Relaxed structures from a DFT study of the etch step (*O)3SiF + H2O(g) → (*O)2SiF(OH) + *OH (H2O breaking the Si-O back bond) on amorphous SiO2 with 4.1 OH per nm²

They can include metastable forms and reference structures, such as a clean host or a free molecule. Learned potentials proposed many of the starting structures, and made any amorphous part.

A slab (FH13O60Si29), relaxed in r2SCAN+rVV10 with the first 34 atoms held:
103
Lattice="12.0481 0 0 -0.1842 12.0409 0 0 0 25" pbc="T T F"
H 6.495 8.504 6
H 1.397 2.37 6.221
H 5.891 4.253 6.189
H 11.44 11.547 6.235
O 0.269 11.591 6.618
O 0.771 2.226 6.933
O 8.161 3.645 7.092
H 10.633 4.226 7.212
Si 6.606 3.958 7.436
Si 6.571 8.685 7.449
Si 0.771 0.764 7.654
O 7.192 10.182 7.744
H 2.94 4.14 7.884
Si 9.444 3.98 8.027
O 5.941 2.668 8.148
O 7.549 7.546 8.092
O 5.076 8.57 8.086
O 2.237 0.405 8.21
O 6.488 5.182 8.481
O 9.145 0.083 8.704
O 11.695 0.874 8.784
O 9.067 5.368 8.81
O 3.884 10.753 8.875
O 9.703 2.679 8.951
Si 7.654 6.183 8.968
Si 7.948 10.878 9.001
Si 3.326 0.06 9.347
Si 10.2 1.178 9.301
Si 4.285 9.267 9.312
O 8.806 9.659 9.647
O 2.968 8.441 9.835
O 6.863 11.426 10.101
O 5.329 9.28 10.562
O 2.308 11.819 10.685
Si 3.004 4.295 9.331
O 2.995 5.89 9.463
O 4.472 1.165 9.661
Si 5.361 2.519 9.669
O 4.377 3.749 9.985
O 1.798 3.588 10.155
O 7.321 6.429 10.533
Si 2.849 7.021 10.576
O 6.519 2.637 10.818
O 10.335 1.087 10.902
Si 9.204 9.478 11.214
O 1.41 6.792 11.294
O 10.692 9.996 11.493
O 11.726 3.258 11.561
O 4.139 7.025 11.571
Si 1.294 3.304 11.672
O 9.003 7.967 11.718
Si 7.104 11.484 11.704
O 9.037 3.174 11.782
Si 10.444 2.348 11.922
Si 4.961 8.4 11.91
Si 7.6 2.442 12.014
Si 7.658 7.087 11.964
Si 2.017 0.282 12.142
O 7.932 0.865 12.053
O 8.196 10.376 12.104
O 1.959 1.915 12.219
O 0.339 11.789 12.365
O 6.409 8 12.493
O 1.688 4.566 12.644
O 5.861 11.285 12.718
Si 1.18 6.113 12.755
O 3.957 9.248 12.846
Si 11.45 10.565 12.801
O 7.948 6.039 13.149
O 0.269 9.303 13.319
O 2.77 11.619 13.268
O 10.702 1.801 13.408
O 11.708 6.135 13.35
O 7.135 2.765 13.54
O 1.962 7.154 13.74
O 10.41 11.195 13.896
Si 3.367 10.27 13.955
Si 1.18 8.455 14.363
Si 5.949 11.252 14.369
Si 10.328 0.66 14.491
H 8.02 10.406 14.523
Si 8.241 6.393 14.725
O 8.753 0.899 14.806
Si 7.402 1.799 14.841
Si 11.209 6.619 14.832
O 9.7 7.127 14.784
O 6.211 0.72 14.911
O 2.284 9.497 14.888
O 7.133 10.254 14.869
O 4.573 10.659 14.938
H 7.034 8.27 15.151
O 7.115 7.332 15.377
O 0.127 7.795 15.411
O 8.443 5.043 15.576
H 7.747 4.371 15.696
O 11.211 0.813 15.824
F 11.344 5.379 15.811
O 7.368 2.731 16.164
H 10.989 1.597 16.352
H 9.909 3.914 16.527
H 8.171 2.697 16.719
O 9.946 3.095 17.052
H 10.249 3.374 17.921

A slab (FH13O60Si29), relaxed in r2SCAN+rVV10 with the first 34 atoms held:
103
Lattice="12.0481 0 0 -0.1842 12.0409 0 0 0 25" pbc="T T F"
H 6.495 8.504 6
H 1.397 2.37 6.221
H 5.891 4.253 6.189
H 11.44 11.547 6.235
O 0.269 11.591 6.618
O 0.771 2.226 6.933
O 8.161 3.645 7.092
H 10.633 4.226 7.212
Si 6.606 3.958 7.436
Si 6.571 8.685 7.449
Si 0.771 0.764 7.654
O 7.192 10.182 7.744
H 2.94 4.14 7.884
Si 9.444 3.98 8.027
O 5.941 2.668 8.148
O 7.549 7.546 8.092
O 5.076 8.57 8.086
O 2.237 0.405 8.21
O 6.488 5.182 8.481
O 9.145 0.083 8.704
O 11.695 0.874 8.784
O 9.067 5.368 8.81
O 3.884 10.753 8.875
O 9.703 2.679 8.951
Si 7.654 6.183 8.968
Si 7.948 10.878 9.001
Si 3.326 0.06 9.347
Si 10.2 1.178 9.301
Si 4.285 9.267 9.312
O 8.806 9.659 9.647
O 2.968 8.441 9.835
O 6.863 11.426 10.101
O 5.329 9.28 10.562
O 2.308 11.819 10.685
Si 3.009 4.294 9.331
O 2.997 5.89 9.464
O 4.471 1.166 9.662
Si 5.365 2.518 9.671
O 4.381 3.749 9.986
O 1.804 3.584 10.156
O 7.322 6.428 10.532
Si 2.849 7.021 10.577
O 6.525 2.63 10.817
O 10.341 1.087 10.902
Si 9.199 9.474 11.214
O 1.41 6.791 11.294
O 10.688 9.997 11.488
O 11.729 3.26 11.559
O 4.139 7.026 11.573
Si 1.297 3.306 11.672
O 9.003 7.964 11.718
Si 7.104 11.487 11.704
O 9.042 3.171 11.791
Si 10.449 2.349 11.921
Si 4.963 8.399 11.91
O 7.945 0.863 12.05
Si 7.601 2.438 12.021
Si 7.657 7.083 11.967
Si 2.017 0.282 12.14
O 8.193 10.374 12.106
O 1.955 1.914 12.224
O 0.339 11.787 12.367
O 6.411 8.004 12.488
O 1.689 4.566 12.645
O 5.858 11.299 12.718
Si 1.177 6.113 12.756
O 3.958 9.25 12.845
Si 11.452 10.557 12.792
O 7.942 6.039 13.152
O 11.707 6.138 13.348
O 0.271 9.301 13.316
O 2.761 11.62 13.274
O 10.726 1.791 13.405
O 7.132 2.76 13.54
O 1.966 7.154 13.737
O 10.422 11.191 13.902
Si 3.368 10.269 13.955
Si 1.177 8.447 14.363
Si 5.947 11.267 14.37
Si 10.307 0.66 14.473
H 8.007 10.39 14.477
Si 8.224 6.405 14.733
O 8.757 0.912 14.81
Si 11.198 6.61 14.834
O 9.694 7.13 14.778
O 6.217 0.73 14.919
Si 7.399 1.824 14.867
O 2.276 9.502 14.886
O 7.131 10.264 14.859
O 4.569 10.671 14.937
H 7.043 8.315 15.133
O 7.104 7.375 15.35
O 0.121 7.792 15.406
O 8.406 5.075 15.599
H 7.729 4.387 15.732
F 11.341 5.366 15.8
O 11.116 0.889 15.866
H 11.976 0.486 15.997
O 7.381 2.743 16.179
H 8.241 2.771 16.698
H 9.964 3.881 16.823
H 10.376 2.394 16.935
O 9.732 3.045 17.249

A slab (FH13O60Si29), relaxed in r2SCAN+rVV10 with the first 34 atoms held:
103
Lattice="12.0481 0 0 -0.1842 12.0409 0 0 0 25" pbc="T T F"
H 6.495 8.504 6
H 1.397 2.37 6.221
H 5.891 4.253 6.189
H 11.44 11.547 6.235
O 0.269 11.591 6.618
O 0.771 2.226 6.933
O 8.161 3.645 7.092
H 10.633 4.226 7.212
Si 6.606 3.958 7.436
Si 6.571 8.685 7.449
Si 0.771 0.764 7.654
O 7.192 10.182 7.744
H 2.94 4.14 7.884
Si 9.444 3.98 8.027
O 5.941 2.668 8.148
O 7.549 7.546 8.092
O 5.076 8.57 8.086
O 2.237 0.405 8.21
O 6.488 5.182 8.481
O 9.145 0.083 8.704
O 11.695 0.874 8.784
O 9.067 5.368 8.81
O 3.884 10.753 8.875
O 9.703 2.679 8.951
Si 7.654 6.183 8.968
Si 7.948 10.878 9.001
Si 3.326 0.06 9.347
Si 10.2 1.178 9.301
Si 4.285 9.267 9.312
O 8.806 9.659 9.647
O 2.968 8.441 9.835
O 6.863 11.426 10.101
O 5.329 9.28 10.562
O 2.308 11.819 10.685
Si 3.009 4.295 9.33
O 3.004 5.891 9.458
O 4.472 1.164 9.661
Si 5.362 2.518 9.668
O 4.382 3.749 9.987
O 1.804 3.589 10.155
O 7.319 6.43 10.531
Si 2.849 7.019 10.572
O 6.523 2.63 10.816
O 10.33 1.085 10.903
Si 9.202 9.474 11.214
O 1.409 6.787 11.283
O 11.729 3.255 11.549
O 10.686 10.001 11.494
O 4.138 7.023 11.571
Si 1.297 3.303 11.671
O 9.002 7.964 11.721
Si 7.102 11.482 11.703
O 9.041 3.172 11.778
Si 10.45 2.347 11.923
Si 4.961 8.396 11.909
Si 7.606 2.441 12.009
Si 7.657 7.082 11.965
Si 2.013 0.281 12.143
O 7.926 0.862 12.069
O 8.187 10.368 12.104
O 1.962 1.915 12.219
O 0.333 11.793 12.366
O 6.408 7.997 12.493
O 1.685 4.568 12.643
Si 1.171 6.115 12.746
O 5.855 11.281 12.713
O 3.958 9.244 12.846
Si 11.431 10.58 12.807
O 7.943 6.026 13.142
O 11.698 6.138 13.333
O 0.247 9.319 13.335
O 2.767 11.615 13.267
O 10.712 1.809 13.408
O 7.138 2.774 13.536
O 1.948 7.165 13.726
O 10.376 11.217 13.88
Si 3.359 10.263 13.954
Si 1.161 8.457 14.363
Si 5.947 11.228 14.359
Si 10.338 0.681 14.508
H 8.01 10.354 14.453
Si 8.232 6.354 14.725
O 8.766 0.971 14.839
Si 7.385 1.8 14.825
Si 11.205 6.601 14.825
O 9.69 7.091 14.789
O 6.217 0.698 14.912
O 2.277 9.491 14.886
O 7.14 10.243 14.855
O 4.57 10.651 14.937
H 7.024 8.229 15.16
O 7.1 7.29 15.378
O 0.114 7.784 15.406
O 8.433 4.999 15.559
O 11.235 0.792 15.824
H 7.721 4.385 15.784
F 11.375 5.354 15.786
O 7.258 2.722 16.175
H 11.012 1.575 16.379
H 10.428 3.83 16.652
H 6.536 2.489 16.765
H 9.275 2.919 17.041
O 10.237 2.977 17.062

A slab (FH13O60Si29), relaxed in r2SCAN+rVV10 with the first 34 atoms held:
103
Lattice="12.0481 0 0 -0.1842 12.0409 0 0 0 25" pbc="T T F"
H 6.495 8.504 6
H 1.397 2.37 6.221
H 5.891 4.253 6.189
H 11.44 11.547 6.235
O 0.269 11.591 6.618
O 0.771 2.226 6.933
O 8.161 3.645 7.092
H 10.633 4.226 7.212
Si 6.606 3.958 7.436
Si 6.571 8.685 7.449
Si 0.771 0.764 7.654
O 7.192 10.182 7.744
H 2.94 4.14 7.884
Si 9.444 3.98 8.027
O 5.941 2.668 8.148
O 7.549 7.546 8.092
O 5.076 8.57 8.086
O 2.237 0.405 8.21
O 6.488 5.182 8.481
O 9.145 0.083 8.704
O 11.695 0.874 8.784
O 9.067 5.368 8.81
O 3.884 10.753 8.875
O 9.703 2.679 8.951
Si 7.654 6.183 8.968
Si 7.948 10.878 9.001
Si 3.326 0.06 9.347
Si 10.2 1.178 9.301
Si 4.285 9.267 9.312
O 8.806 9.659 9.647
O 2.968 8.441 9.835
O 6.863 11.426 10.101
O 5.329 9.28 10.562
O 2.308 11.819 10.685
Si 3.008 4.295 9.33
O 3.001 5.891 9.458
O 4.472 1.165 9.662
Si 5.362 2.518 9.669
O 4.381 3.75 9.986
O 1.803 3.588 10.155
O 7.319 6.431 10.531
Si 2.849 7.02 10.572
O 6.521 2.633 10.818
O 10.331 1.084 10.903
Si 9.204 9.475 11.214
O 1.409 6.788 11.285
O 10.689 10 11.492
O 11.729 3.254 11.551
O 4.139 7.023 11.57
Si 1.297 3.303 11.671
O 9.003 7.965 11.72
Si 7.103 11.481 11.703
O 9.041 3.172 11.777
Si 10.45 2.346 11.923
Si 4.961 8.397 11.909
Si 7.606 2.442 12.009
Si 7.658 7.084 11.965
Si 2.014 0.281 12.143
O 7.925 0.863 12.067
O 8.191 10.37 12.103
O 1.963 1.915 12.219
O 0.335 11.793 12.367
O 6.408 7.998 12.494
O 1.686 4.568 12.643
Si 1.173 6.114 12.748
O 5.858 11.278 12.716
O 3.957 9.244 12.845
Si 11.434 10.577 12.805
O 7.944 6.027 13.141
O 11.7 6.136 13.336
O 0.251 9.316 13.33
O 2.768 11.615 13.267
O 10.708 1.807 13.409
O 7.142 2.774 13.539
O 1.95 7.162 13.73
O 10.38 11.212 13.881
Si 3.359 10.262 13.954
Si 1.163 8.456 14.363
Si 5.948 11.228 14.362
Si 10.338 0.676 14.507
H 8.022 10.379 14.507
Si 8.232 6.352 14.725
O 8.764 0.956 14.833
Si 7.388 1.795 14.824
Si 11.206 6.601 14.827
O 9.69 7.088 14.791
O 6.215 0.699 14.913
O 2.276 9.492 14.886
O 7.137 10.242 14.865
O 4.57 10.649 14.937
H 7.02 8.222 15.159
O 7.1 7.285 15.38
O 0.113 7.787 15.405
O 8.432 4.994 15.554
O 11.232 0.789 15.825
H 7.716 4.387 15.784
F 11.379 5.355 15.79
O 7.269 2.718 16.176
H 11.006 1.572 16.38
H 10.472 3.827 16.667
H 6.575 2.462 16.789
H 9.28 2.945 17.004
O 10.242 2.977 17.061

A slab (FH11O59Si29), relaxed in r2SCAN+rVV10 with the first 34 atoms held:
100
Lattice="12.0481 0 0 -0.1842 12.0409 0 0 0 25" pbc="T T F"
H 6.495 8.504 6
H 1.397 2.37 6.221
H 5.891 4.253 6.189
H 11.44 11.547 6.235
O 0.269 11.591 6.618
O 0.771 2.226 6.933
O 8.161 3.645 7.092
H 10.633 4.226 7.212
Si 6.606 3.958 7.436
Si 6.571 8.685 7.449
Si 0.771 0.764 7.654
O 7.192 10.182 7.744
H 2.94 4.14 7.884
Si 9.444 3.98 8.027
O 5.941 2.668 8.148
O 7.549 7.546 8.092
O 5.076 8.57 8.086
O 2.237 0.405 8.21
O 6.488 5.182 8.481
O 9.145 0.083 8.704
O 11.695 0.874 8.784
O 9.067 5.368 8.81
O 3.884 10.753 8.875
O 9.703 2.679 8.951
Si 7.654 6.183 8.968
Si 7.948 10.878 9.001
Si 3.326 0.06 9.347
Si 10.2 1.178 9.301
Si 4.285 9.267 9.312
O 8.806 9.659 9.647
O 2.968 8.441 9.835
O 6.863 11.426 10.101
O 5.329 9.28 10.562
O 2.308 11.819 10.685
Si 3.012 4.295 9.331
O 3.003 5.892 9.464
O 4.47 1.166 9.66
Si 5.365 2.516 9.669
O 4.384 3.75 9.986
O 1.807 3.593 10.159
O 7.324 6.415 10.539
Si 2.848 7.022 10.576
O 6.529 2.627 10.809
O 10.35 1.091 10.902
Si 9.202 9.474 11.213
O 1.407 6.79 11.292
O 10.693 9.985 11.492
O 11.73 3.271 11.555
O 4.134 7.03 11.577
Si 1.298 3.309 11.673
O 9.001 7.961 11.717
Si 7.111 11.491 11.704
O 9.046 3.181 11.767
Si 10.452 2.357 11.916
Si 4.958 8.404 11.91
O 7.96 0.865 12.04
Si 7.612 2.439 12.006
Si 7.653 7.088 11.964
Si 2.016 0.283 12.143
O 8.189 10.367 12.1
O 1.953 1.916 12.219
O 0.34 11.782 12.371
O 6.406 8.002 12.486
O 1.688 4.571 12.65
O 5.869 11.316 12.724
Si 1.182 6.119 12.757
O 3.964 9.259 12.847
Si 11.437 10.567 12.803
O 7.935 6.067 13.184
O 0.247 9.31 13.349
O 2.775 11.628 13.268
O 10.716 1.818 13.406
O 11.712 6.139 13.363
O 7.145 2.773 13.519
O 1.964 7.17 13.732
O 10.369 11.207 13.865
Si 3.38 10.284 13.957
Si 1.188 8.466 14.371
Si 5.962 11.286 14.376
Si 10.312 0.672 14.473
H 8.048 10.482 14.56
Si 8.225 6.522 14.726
O 8.76 0.944 14.82
Si 11.205 6.648 14.831
O 9.709 7.206 14.768
O 6.234 0.742 14.934
Si 7.398 1.857 14.866
O 2.296 9.507 14.887
O 7.154 10.287 14.865
O 4.589 10.675 14.935
H 7.081 8.451 15.131
O 7.132 7.505 15.348
O 0.153 7.786 15.428
O 8.294 5.163 15.63
O 11.261 0.731 15.777
F 11.227 5.41 15.821
H 7.497 3.719 16.02
O 7.335 2.77 16.173
H 8.97 5.169 16.314
H 11.213 1.49 16.359

A slab (FH13O60Si29), relaxed in r2SCAN+rVV10 with the first 34 atoms held:
103
Lattice="12.0481 0 0 -0.1842 12.0409 0 0 0 25" pbc="T T F"
H 6.495 8.504 6
H 1.397 2.37 6.221
H 5.891 4.253 6.189
H 11.44 11.547 6.235
O 0.269 11.591 6.618
O 0.771 2.226 6.933
O 8.161 3.645 7.092
H 10.633 4.226 7.212
Si 6.606 3.958 7.436
Si 6.571 8.685 7.449
Si 0.771 0.764 7.654
O 7.192 10.182 7.744
H 2.94 4.14 7.884
Si 9.444 3.98 8.027
O 5.941 2.668 8.148
O 7.549 7.546 8.092
O 5.076 8.57 8.086
O 2.237 0.405 8.21
O 6.488 5.182 8.481
O 9.145 0.083 8.704
O 11.695 0.874 8.784
O 9.067 5.368 8.81
O 3.884 10.753 8.875
O 9.703 2.679 8.951
Si 7.654 6.183 8.968
Si 7.948 10.878 9.001
Si 3.326 0.06 9.347
Si 10.2 1.178 9.301
Si 4.285 9.267 9.312
O 8.806 9.659 9.647
O 2.968 8.441 9.835
O 6.863 11.426 10.101
O 5.329 9.28 10.562
O 2.308 11.819 10.685
Si 2.994 4.289 9.336
O 2.937 5.88 9.498
O 4.46 1.171 9.654
Si 5.35 2.52 9.659
O 4.377 3.76 9.977
O 1.804 3.562 10.162
O 7.37 6.443 10.541
Si 2.903 7.03 10.598
O 6.509 2.615 10.793
O 10.288 1.042 10.902
Si 9.188 9.508 11.212
O 1.518 6.937 11.402
O 11.688 3.178 11.456
O 4.24 6.991 11.523
O 10.648 10.097 11.471
O 9.002 3.163 11.737
Si 1.24 3.277 11.656
O 9.092 7.973 11.709
Si 7.065 11.477 11.72
Si 10.397 2.327 11.889
Si 5.03 8.371 11.905
Si 7.569 2.431 12.001
Si 7.743 7.084 11.973
Si 1.99 0.266 12.141
O 7.904 0.854 12.083
O 8.126 10.329 12.1
O 1.928 1.905 12.232
H 10.79 6.722 12.213
O 0.31 11.791 12.4
O 11.318 5.948 12.456
O 6.472 7.952 12.509
O 1.486 4.578 12.632
Si 0.878 6.101 12.629
O 5.815 11.296 12.732
Si 11.323 10.651 12.83
O 4 9.16 12.86
O 8.15 6.027 13.108
O 2.727 11.538 13.23
O 10.662 1.876 13.404
O -0.039 9.323 13.443
O 7.07 2.826 13.487
H 10.448 4.545 13.919
Si 3.321 10.186 13.917
O 10.256 11.325 13.855
O 1.22 6.985 13.95
Si 5.871 11.306 14.397
Si 10.21 0.772 14.498
Si 0.86 8.479 14.49
O 9.792 4.566 14.625
Si 8.852 5.878 14.566
O 2.199 9.35 14.744
H 7.961 10.537 14.847
O 6.13 0.794 14.897
O 8.668 1.062 14.857
Si 7.281 1.933 14.856
O 9.671 7.253 14.889
O 4.479 10.67 14.92
O 7.028 10.338 14.964
O 7.731 5.579 15.712
O 11.156 0.832 15.805
O -0.041 8.28 15.821
H 7.342 3.825 16.05
H 7.118 6.274 15.959
O 7.167 2.874 16.142
Si 10.423 8.046 16.083
F 9.742 9.472 16.154
H 11.013 1.546 16.428
O 10.19 7.237 17.457
H 10.817 7.343 18.174

A slab (FH13O60Si29), relaxed in r2SCAN+rVV10 with the first 34 atoms held:
103
Lattice="12.0481 0 0 -0.1842 12.0409 0 0 0 25" pbc="T T F"
H 6.495 8.504 6
H 1.397 2.37 6.221
H 5.891 4.253 6.189
H 11.44 11.547 6.235
O 0.269 11.591 6.618
O 0.771 2.226 6.933
O 8.161 3.645 7.092
H 10.633 4.226 7.212
Si 6.606 3.958 7.436
Si 6.571 8.685 7.449
Si 0.771 0.764 7.654
O 7.192 10.182 7.744
H 2.94 4.14 7.884
Si 9.444 3.98 8.027
O 5.941 2.668 8.148
O 7.549 7.546 8.092
O 5.076 8.57 8.086
O 2.237 0.405 8.21
O 6.488 5.182 8.481
O 9.145 0.083 8.704
O 11.695 0.874 8.784
O 9.067 5.368 8.81
O 3.884 10.753 8.875
O 9.703 2.679 8.951
Si 7.654 6.183 8.968
Si 7.948 10.878 9.001
Si 3.326 0.06 9.347
Si 10.2 1.178 9.301
Si 4.285 9.267 9.312
O 8.806 9.659 9.647
O 2.968 8.441 9.835
O 6.863 11.426 10.101
O 5.329 9.28 10.562
O 2.308 11.819 10.685
Si 2.984 4.284 9.337
O 2.888 5.87 9.515
O 4.457 1.175 9.655
Si 5.344 2.525 9.658
O 4.382 3.774 9.971
O 1.815 3.513 10.151
O 7.371 6.416 10.548
Si 2.895 7.031 10.608
O 6.495 2.607 10.807
O 10.274 1.051 10.905
Si 9.199 9.496 11.207
O 11.698 3.161 11.446
O 1.54 6.969 11.454
O 4.259 6.975 11.496
O 10.658 10.084 11.472
O 8.991 3.164 11.737
Si 1.248 3.267 11.652
O 9.084 7.966 11.698
Si 7.074 11.462 11.714
Si 10.397 2.343 11.889
Si 5.029 8.358 11.89
Si 7.569 2.423 11.997
Si 7.739 7.078 11.971
Si 1.993 0.256 12.147
O 7.893 0.843 12.103
O 8.145 10.33 12.1
O 1.929 1.894 12.246
O 11.322 5.913 12.405
H 10.743 6.683 12.433
O 0.315 11.776 12.419
O 6.478 7.978 12.488
O 1.507 4.579 12.6
Si 0.859 6.09 12.637
O 5.824 11.264 12.726
O 3.994 9.143 12.841
Si 11.334 10.622 12.837
O 8.127 6.084 13.176
O 2.74 11.525 13.231
O 10.634 1.88 13.409
O 7.085 2.789 13.507
O -0.032 9.304 13.457
Si 3.313 10.156 13.906
O 10.253 11.297 13.859
O 1.175 6.953 13.982
Si 5.875 11.229 14.378
Si 10.249 0.749 14.491
Si 0.857 8.457 14.515
Si 8.412 6.459 14.748
O 2.205 9.324 14.736
Si 7.302 1.853 14.824
O 9.776 7.369 14.821
H 7.972 10.462 14.784
O 6.171 0.708 14.919
O 8.708 1.042 14.909
O 7.044 10.243 14.926
O 4.488 10.617 14.913
H 7.018 8.187 15.199
O 7.172 7.255 15.408
O 8.734 5.139 15.623
O 11.23 0.802 15.77
H 8.057 4.463 15.795
O 0.002 8.32 15.875
O 7.159 2.91 16.056
Si 10.493 7.978 16.154
H 11.3 1.615 16.272
F 9.788 9.357 16.484
H 7.021 2.564 16.94
H 9.856 6.164 17.224
O 10.348 6.973 17.404

A slab (FH13O60Si29), relaxed in r2SCAN+rVV10 with the first 34 atoms held:
103
Lattice="12.0481 0 0 -0.1842 12.0409 0 0 0 25" pbc="T T F"
H 6.495 8.504 6
H 1.397 2.37 6.221
H 5.891 4.253 6.189
H 11.44 11.547 6.235
O 0.269 11.591 6.618
O 0.771 2.226 6.933
O 8.161 3.645 7.092
H 10.633 4.226 7.212
Si 6.606 3.958 7.436
Si 6.571 8.685 7.449
Si 0.771 0.764 7.654
O 7.192 10.182 7.744
H 2.94 4.14 7.884
Si 9.444 3.98 8.027
O 5.941 2.668 8.148
O 7.549 7.546 8.092
O 5.076 8.57 8.086
O 2.237 0.405 8.21
O 6.488 5.182 8.481
O 9.145 0.083 8.704
O 11.695 0.874 8.784
O 9.067 5.368 8.81
O 3.884 10.753 8.875
O 9.703 2.679 8.951
Si 7.654 6.183 8.968
Si 7.948 10.878 9.001
Si 3.326 0.06 9.347
Si 10.2 1.178 9.301
Si 4.285 9.267 9.312
O 8.806 9.659 9.647
O 2.968 8.441 9.835
O 6.863 11.426 10.101
O 5.329 9.28 10.562
O 2.308 11.819 10.685
Si 2.989 4.282 9.336
O 2.918 5.872 9.505
O 4.463 1.17 9.655
Si 5.353 2.521 9.661
O 4.375 3.758 9.979
O 1.796 3.537 10.148
O 7.37 6.425 10.543
Si 2.89 7.03 10.6
O 6.525 2.629 10.782
O 10.311 1.056 10.902
Si 9.182 9.513 11.217
O 1.502 6.924 11.406
O 11.699 3.216 11.501
O 4.226 6.991 11.524
O 10.637 10.108 11.48
Si 1.272 3.268 11.662
O 9.059 7.99 11.698
Si 7.063 11.495 11.714
O 9.027 3.172 11.753
H 10.955 5.536 11.765
Si 10.418 2.32 11.91
Si 5.026 8.367 11.904
Si 7.58 2.445 11.998
Si 7.743 7.086 11.969
Si 1.984 0.251 12.144
O 7.919 0.868 12.068
O 8.12 10.347 12.107
O 1.939 1.893 12.234
O 0.292 11.809 12.393
O 6.462 7.936 12.512
O 1.577 4.573 12.61
O 11.33 5.923 12.563
Si 0.903 6.075 12.647
O 5.8 11.333 12.709
Si 11.325 10.651 12.837
O 4.01 9.164 12.861
O 8.166 6.026 13.1
O 2.707 11.515 13.235
O 10.68 1.859 13.42
O 0.006 9.349 13.436
O 7.066 2.838 13.477
Si 3.319 10.172 13.928
O 10.249 11.316 13.867
H 10.44 4.515 14.024
O 1.182 6.965 13.966
Si 5.861 11.324 14.374
Si 10.197 0.762 14.516
Si 0.854 8.479 14.499
H 7.914 10.408 14.467
Si 8.825 5.897 14.573
O 9.748 4.559 14.695
O 2.218 9.315 14.752
O 6.118 0.809 14.885
O 8.66 1.089 14.852
Si 7.267 1.947 14.852
O 7.056 10.374 14.899
O 4.481 10.682 14.916
O 9.684 7.224 14.974
O 7.671 5.603 15.69
O 11.129 0.826 15.83
O -0.044 8.316 15.826
H 7.28 3.847 16.04
H 7.125 6.327 16.003
O 7.149 2.89 16.134
Si 10.696 7.458 16.243
H 10.828 5.247 16.456
H 10.842 1.352 16.578
O 11.122 6.049 16.9
F 9.938 8.328 17.31

A slab (FH13O60Si29), relaxed in r2SCAN+rVV10 with the first 34 atoms held:
103
Lattice="12.0481 0 0 -0.1842 12.0409 0 0 0 25" pbc="T T F"
H 6.495 8.504 6
H 1.397 2.37 6.221
H 5.891 4.253 6.189
H 11.44 11.547 6.236
O 0.269 11.59 6.618
O 0.771 2.226 6.933
O 8.161 3.645 7.092
H 10.634 4.226 7.212
Si 6.606 3.958 7.436
Si 6.571 8.685 7.449
Si 0.771 0.764 7.654
O 7.192 10.182 7.744
H 2.94 4.14 7.884
Si 9.444 3.98 8.027
O 5.941 2.668 8.148
O 7.549 7.546 8.092
O 5.076 8.57 8.086
O 2.237 0.405 8.21
O 6.488 5.182 8.481
O 9.145 0.083 8.704
O 11.695 0.874 8.784
O 9.067 5.368 8.81
O 3.884 10.753 8.875
O 9.703 2.679 8.951
Si 7.654 6.183 8.968
Si 7.948 10.878 9
Si 3.326 0.06 9.346
Si 10.2 1.178 9.301
Si 4.285 9.267 9.312
O 8.806 9.659 9.647
O 2.968 8.441 9.835
O 6.863 11.426 10.101
O 5.329 9.28 10.562
O 2.308 11.819 10.685
Si 2.994 4.29 9.335
O 2.941 5.881 9.496
O 4.46 1.17 9.654
Si 5.35 2.52 9.66
O 4.377 3.759 9.977
O 1.803 3.567 10.163
O 7.371 6.443 10.541
Si 2.903 7.03 10.598
O 6.508 2.614 10.793
O 10.287 1.042 10.902
Si 9.188 9.508 11.212
O 1.518 6.934 11.401
O 11.688 3.179 11.453
O 4.239 6.991 11.525
O 10.647 10.098 11.472
O 9.002 3.164 11.734
Si 1.239 3.278 11.656
O 9.092 7.973 11.71
Si 7.065 11.477 11.72
Si 10.397 2.328 11.887
Si 5.03 8.371 11.905
Si 7.57 2.432 12.001
Si 7.744 7.084 11.973
Si 1.989 0.267 12.14
O 7.905 0.855 12.083
O 8.125 10.329 12.1
O 1.929 1.907 12.231
H 10.788 6.722 12.214
O 0.308 11.795 12.398
O 11.316 5.948 12.454
O 6.472 7.952 12.509
O 1.483 4.578 12.634
Si 0.876 6.101 12.629
O 5.815 11.298 12.731
Si 11.323 10.654 12.83
O 4.002 9.161 12.86
O 8.151 6.026 13.107
O 2.724 11.538 13.23
O 10.661 1.882 13.404
O -0.037 9.328 13.444
O 7.072 2.828 13.487
H 10.441 4.526 13.924
O 1.216 6.987 13.949
Si 3.32 10.187 13.917
O 10.255 11.33 13.853
Si 5.871 11.307 14.396
Si 10.212 0.776 14.497
Si 0.86 8.482 14.491
O 9.782 4.554 14.627
Si 8.852 5.872 14.565
O 2.2 9.35 14.745
O 6.132 0.796 14.897
O 8.67 1.065 14.859
Si 7.282 1.935 14.856
O 9.681 7.242 14.888
H 7.96 10.543 14.859
O 4.479 10.673 14.919
O 7.027 10.339 14.964
O 7.729 5.581 15.711
O 11.162 0.834 15.8
O -0.042 8.284 15.822
H 7.119 6.279 15.956
O 7.164 2.876 16.142
H 7.339 3.826 16.052
Si 10.421 8.05 16.078
F 9.743 9.478 16.133
H 11.051 1.572 16.403
O 10.174 7.25 17.455
H 10.709 7.457 18.222
